Relaxed structures from a DFT study of N(CH3)3 adsorbed on Co(0001)

They can include metastable forms and reference structures, such as a clean host or a free molecule. Learned potentials proposed many of the starting structures, and made any amorphous part.

A slab (C3Co64H9N, net moment 103.8 μB), relaxed in rev-vdW-DF2 with the first 32 atoms held:
77
Lattice="9.913 0 0 -4.9565 8.5849 0 0 0 22.5" pbc="T T F"
Co 0 1.431 6
Co 2.478 1.431 6
Co 4.957 1.431 6
Co 7.435 1.431 6
Co -1.239 3.577 6
Co 1.239 3.577 6
Co 3.717 3.577 6
Co 6.196 3.577 6
Co -2.478 5.723 6
Co 0 5.723 6
Co 2.478 5.723 6
Co 4.957 5.723 6
Co -3.717 7.87 6
Co -1.239 7.87 6
Co 1.239 7.87 6
Co 3.717 7.87 6
Co 1.239 0.715 8.001
Co 3.717 0.715 8.001
Co 6.196 0.715 8.001
Co 8.674 0.715 8.001
Co 0 2.862 8.001
Co 2.478 2.862 8.001
Co 4.957 2.862 8.001
Co 7.435 2.862 8.001
Co -1.239 5.008 8.001
Co 1.239 5.008 8.001
Co 3.717 5.008 8.001
Co 6.196 5.008 8.001
Co -2.478 7.154 8.001
Co 0 7.154 8.001
Co 2.478 7.154 8.001
Co 4.957 7.154 8.001
Co 0.01 1.429 10.034
Co 2.489 1.429 10.036
Co -1.227 3.57 10.035
Co 1.249 3.571 10.043
Co 3.724 3.569 10.036
Co 6.205 3.573 10.03
Co -2.468 5.717 10.036
Co 0.012 5.716 10.034
Co 2.485 5.716 10.034
Co 4.965 5.717 10.037
Co -3.708 7.865 10.037
Co -1.231 7.864 10.03
Co 3.729 7.863 10.03
Co 4.987 1.413 10.068
Co 7.424 1.413 10.065
Co 1.249 7.888 10.065
Co 1.245 0.712 11.982
Co 3.704 0.712 11.962
Co 8.701 0.711 11.96
Co 0.008 2.859 11.984
Co 2.484 2.859 11.987
Co 4.953 2.876 11.962
Co 7.451 2.873 11.96
Co -1.232 5.004 11.982
Co 1.245 5.002 11.984
Co 3.724 5.004 11.982
Co 6.203 5.008 11.976
Co -2.475 7.148 11.976
Co -0.003 7.134 11.96
Co 2.495 7.133 11.961
Co 4.968 7.148 11.977
Co 6.202 0.712 12.18
N 6.205 0.71 14.391
H 8.301 0.423 14.565
H 4.091 0.63 14.558
H 7.194 2.58 14.56
H 5.407 2.669 14.567
H 2.374 7.504 14.557
H -0.047 7.624 14.569
C 4.974 0.08 14.918
C 6.276 2.092 14.918
C 2.41 8.544 14.916
H 4.984 0.093 16.026
H 6.279 2.077 16.026
H 2.396 8.547 16.024

A slab (C3Co64H9N, net moment 103.8 μB), relaxed in rev-vdW-DF2 with the first 32 atoms held:
77
Lattice="9.913 0 0 -4.9565 8.5849 0 0 0 22.5" pbc="T T F"
Co 0 1.431 6
Co 2.478 1.431 6
Co 4.957 1.431 6
Co 7.435 1.431 6
Co -1.239 3.577 6
Co 1.239 3.577 6
Co 3.717 3.577 6
Co 6.196 3.577 6
Co -2.478 5.723 6
Co 0 5.723 6
Co 2.478 5.723 6
Co 4.957 5.723 6
Co -3.717 7.87 6
Co -1.239 7.87 6
Co 1.239 7.87 6
Co 3.717 7.87 6
Co 1.239 0.715 8.001
Co 3.717 0.715 8.001
Co 6.196 0.715 8.001
Co 8.674 0.715 8.001
Co 0 2.862 8.001
Co 2.478 2.862 8.001
Co 4.957 2.862 8.001
Co 7.435 2.862 8.001
Co -1.239 5.008 8.001
Co 1.239 5.008 8.001
Co 3.717 5.008 8.001
Co 6.196 5.008 8.001
Co -2.478 7.154 8.001
Co 0 7.154 8.001
Co 2.478 7.154 8.001
Co 4.957 7.154 8.001
Co 0.01 1.429 10.034
Co 2.489 1.43 10.036
Co -1.227 3.57 10.034
Co 1.249 3.572 10.043
Co 3.724 3.568 10.036
Co 6.205 3.573 10.03
Co -2.468 5.717 10.036
Co 0.012 5.717 10.035
Co 2.485 5.715 10.034
Co 4.965 5.718 10.037
Co -3.708 7.865 10.037
Co -1.231 7.863 10.03
Co 3.729 7.863 10.03
Co 4.987 1.413 10.068
Co 7.424 1.413 10.065
Co 1.25 7.888 10.065
Co 1.246 0.712 11.982
Co 3.703 0.711 11.961
Co 8.701 0.712 11.961
Co 0.008 2.859 11.984
Co 2.484 2.858 11.987
Co 4.953 2.875 11.962
Co 7.451 2.874 11.959
Co -1.232 5.004 11.982
Co 1.246 5.002 11.984
Co 3.724 5.005 11.982
Co 6.203 5.008 11.976
Co -2.475 7.148 11.975
Co -0.002 7.134 11.96
Co 2.496 7.133 11.96
Co 4.968 7.147 11.977
Co 6.202 0.712 12.18
N 6.204 0.711 14.391
H 4.109 0.419 14.567
H 8.318 0.636 14.557
H 5.213 2.58 14.557
H 7 2.67 14.57
H 0.126 7.502 14.56
H 2.547 7.627 14.566
C 7.437 0.083 14.916
C 6.131 2.092 14.918
C 0.088 8.542 14.918
H 7.428 0.095 16.025
H 6.123 2.077 16.026
H 0.103 8.546 16.026

A slab (C3Co64H9N, net moment 103.8 μB), relaxed in rev-vdW-DF2 with the first 32 atoms held:
77
Lattice="9.913 0 0 -4.9565 8.5849 0 0 0 22.5" pbc="T T F"
Co 0 1.431 6
Co 2.478 1.431 6
Co 4.957 1.431 6
Co 7.435 1.431 6
Co -1.239 3.577 6
Co 1.239 3.577 6
Co 3.717 3.577 6
Co 6.196 3.577 6
Co -2.478 5.723 6
Co 0 5.723 6
Co 2.478 5.723 6
Co 4.957 5.723 6
Co -3.717 7.87 6
Co -1.239 7.87 6
Co 1.239 7.87 6
Co 3.717 7.87 6
Co 1.239 0.715 8.001
Co 3.717 0.715 8.001
Co 6.196 0.715 8.001
Co 8.674 0.715 8.001
Co 0 2.862 8.001
Co 2.478 2.862 8.001
Co 4.957 2.862 8.001
Co 7.435 2.862 8.001
Co -1.239 5.008 8.001
Co 1.239 5.008 8.001
Co 3.717 5.008 8.001
Co 6.196 5.008 8.001
Co -2.478 7.154 8.001
Co 0 7.154 8.001
Co 2.478 7.154 8.001
Co 4.957 7.154 8.001
Co 0.01 1.425 10.036
Co 2.49 1.424 10.035
Co 4.963 1.423 10.034
Co 7.443 1.425 10.037
Co -1.23 3.572 10.037
Co 1.247 3.571 10.03
Co 6.207 3.57 10.03
Co -2.468 5.721 10.034
Co 0.011 5.722 10.036
Co -3.705 7.862 10.035
Co -1.229 7.864 10.043
Co 1.246 7.861 10.036
Co 3.726 7.866 10.03
Co 3.728 3.596 10.065
Co 2.509 5.706 10.068
Co 4.945 5.705 10.065
Co 1.246 0.712 11.982
Co 3.724 0.71 11.984
Co 6.202 0.712 11.982
Co 8.681 0.716 11.975
Co 2.476 2.842 11.96
Co 4.973 2.84 11.96
Co 0.003 2.855 11.975
Co 7.446 2.855 11.977
Co -1.233 5.004 11.982
Co 1.225 5.004 11.962
Co 6.222 5.004 11.96
Co -2.47 7.152 11.984
Co 0.006 7.151 11.987
Co 2.475 7.168 11.962
Co 4.973 7.166 11.96
Co 3.723 5.005 12.18
N 3.724 5.004 14.391
H 2.516 3.268 14.564
H 4.941 3.274 14.563
H 1.617 4.814 14.561
H 5.831 4.827 14.562
H 2.824 6.919 14.561
H 4.614 6.923 14.565
C 2.528 4.31 14.917
C 4.923 4.316 14.917
C 3.72 6.388 14.917
H 2.539 4.319 16.025
H 4.911 4.324 16.025
H 3.717 6.373 16.025

A slab (C3Co64H9N, net moment 103.8 μB), relaxed in rev-vdW-DF2 with the first 32 atoms held:
77
Lattice="9.913 0 0 -4.9565 8.5849 0 0 0 22.5" pbc="T T F"
Co 0 1.431 6
Co 2.478 1.431 6
Co 4.957 1.431 6
Co 7.435 1.431 6
Co -1.239 3.577 6
Co 1.239 3.577 6
Co 3.717 3.577 6
Co 6.196 3.577 6
Co -2.478 5.723 6
Co 0 5.723 6
Co 2.478 5.723 6
Co 4.957 5.723 6
Co -3.717 7.87 6
Co -1.239 7.87 6
Co 1.239 7.87 6
Co 3.717 7.87 6
Co 1.239 0.715 8.001
Co 3.717 0.715 8.001
Co 6.196 0.715 8.001
Co 8.674 0.715 8.001
Co 0 2.862 8.001
Co 2.478 2.862 8.001
Co 4.957 2.862 8.001
Co 7.435 2.862 8.001
Co -1.239 5.008 8.001
Co 1.239 5.008 8.001
Co 3.717 5.008 8.001
Co 6.196 5.008 8.001
Co -2.478 7.154 8.001
Co 0 7.154 8.001
Co 2.478 7.154 8.001
Co 4.957 7.154 8.001
Co 2.49 1.424 10.03
Co 4.966 1.426 10.037
Co 7.442 1.425 10.03
Co 3.727 3.575 10.034
Co 6.206 3.576 10.036
Co -2.472 5.715 10.036
Co 0.009 5.72 10.03
Co 2.49 5.716 10.035
Co 4.966 5.718 10.043
Co -3.711 7.862 10.034
Co -1.231 7.864 10.037
Co 1.249 7.864 10.036
Co 3.729 7.863 10.035
Co 0.01 1.45 10.065
Co -1.209 3.56 10.068
Co 1.228 3.559 10.065
Co 1.256 0.694 11.961
Co 3.728 0.709 11.977
Co 6.198 0.709 11.975
Co 8.671 0.696 11.96
Co 2.505 2.858 11.96
Co 4.962 2.858 11.982
Co 7.421 2.858 11.962
Co -1.243 5.022 11.962
Co 1.255 5.02 11.96
Co 3.725 5.005 11.984
Co 6.201 5.005 11.987
Co 4.962 7.149 11.984
Co -2.472 7.151 11.982
Co 0.007 7.155 11.975
Co 2.485 7.151 11.982
Co 0.005 2.858 12.18
N 0.004 2.859 14.391
H 1.169 1.093 14.562
H 8.659 1.159 14.567
H 2.105 2.619 14.567
H 7.806 2.732 14.558
H -0.838 4.799 14.563
H 0.951 4.751 14.562
C 1.182 2.135 14.918
C -1.213 2.201 14.917
C 0.042 4.242 14.917
H 1.168 2.14 16.027
H -1.204 2.213 16.025
H 0.042 4.228 16.026
